Relaxed point defects in Mg3N9Sc7 (Amm2)

Each is one defect in a periodic cell, named by the atoms that it adds and removes. Nearby atoms may have rearranged, and its site needn't be the most stable one. Unless it was free, the lattice is the bulk crystal's, which may come from another functional.

One interstitial He atom (HeMg6N18Sc14), relaxed in r2SCAN with the lattice free:
39
Lattice="-8.9406 0 0 13.4109 4.4727 0 26.8218 11.1817 -11.2287" pbc="T T T"
Mg 20.207 11.207 -11.155
Mg 24.546 11.207 -11.155
N 29.082 13.444 -11.21
Mg 31.318 13.377 -11.151
N 33.553 13.444 -11.21
Mg 26.848 13.51 -11.151
Sc 29.083 13.444 -9.087
Sc 33.553 13.444 -9.087
N 17.907 8.98 -9.007
N 20.142 11.207 -9.027
N 24.612 11.207 -9.027
N 26.847 13.435 -9.008
Mg 22.377 11.208 -8.8
Mg 26.847 11.207 -8.774
Sc 17.907 8.97 -6.832
Sc 22.377 8.973 -6.836
Sc 24.609 11.207 -6.784
Sc 29.086 11.208 -6.784
N 8.966 6.734 -6.676
N 13.437 6.736 -6.671
N 15.671 8.971 -6.716
N 20.143 8.971 -6.716
Sc 8.966 6.733 -4.526
N 11.201 6.735 -4.484
Sc 13.437 6.736 -4.525
N 15.672 6.735 -4.484
Sc 15.671 8.971 -4.533
Sc 20.143 8.971 -4.533
N 4.496 4.498 -4.435
N 8.966 4.499 -4.427
Sc 4.496 4.498 -2.394
Sc 8.966 4.499 -2.375
Sc -2.209 2.262 -2.118
N 0.026 2.263 -2.135
Sc 2.261 2.262 -2.118
N 4.496 2.261 -2.134
N 6.732 4.499 -2.14
N 11.201 4.499 -2.14
He 13.434 4.495 -0.064
